Relaxed structures: YNi4In

Superlattices of YNi4In and YCu4In were built with (001) interfaces. Each has n planes of Ni and then n of Cu, and n was varied. Each stands free: its atoms and lattice relaxed, so the two kinds of layer share one in-plane lattice. The two pure crystals are given unstrained, in the same structure.

YCu2Ni2In (Imm2), 1 + 1 superlattice, relaxed in PBEsol (VASP):
{"group": "Imm2", "cell": {"a": 4.961, "b": 5.04, "c": 6.986}, "sites": [["Cu", "4c", 0.2493, 0.5, 0.8754], ["In", "2b", 0, 0.5, 0.2522], ["Ni", "4d", 0, 0.2466, 0.6243], ["Y", "2a", 0, 0, 0.9983]]}

YCu2Ni2In (P-4m2), 2 + 2 superlattice, relaxed in PBEsol (VASP):
{"group": "P-4m2", "cell": {"a": 4.982, "c": 7.039}, "sites": [["Cu", "4j", 0, 0.2507, 0.3735], ["In", "2g", 0, 0.5, 0.7597], ["Ni", "4k", 0.2539, 0.5, 0.1226], ["Y", "1a", 0, 0, 0], ["Y", "1c", 0.5, 0.5, 0.5]]}

YCu4In (F-43m), relaxed in r2SCAN (VASP):
{"group": "F-43m", "cell": {"a": 7.185}, "sites": [["Cu", "16e", 0.1246, 0.1246, 0.6246], ["In", "4c", 0.25, 0.25, 0.25], ["Y", "4a", 0, 0, 0]]}

YCu4In (F-43m), relaxed in PBEsol (VASP):
{"group": "F-43m", "cell": {"a": 7.132}, "sites": [["Cu", "16e", 0.1246, 0.1246, 0.6246], ["In", "4c", 0.25, 0.25, 0.25], ["Y", "4a", 0, 0, 0]]}
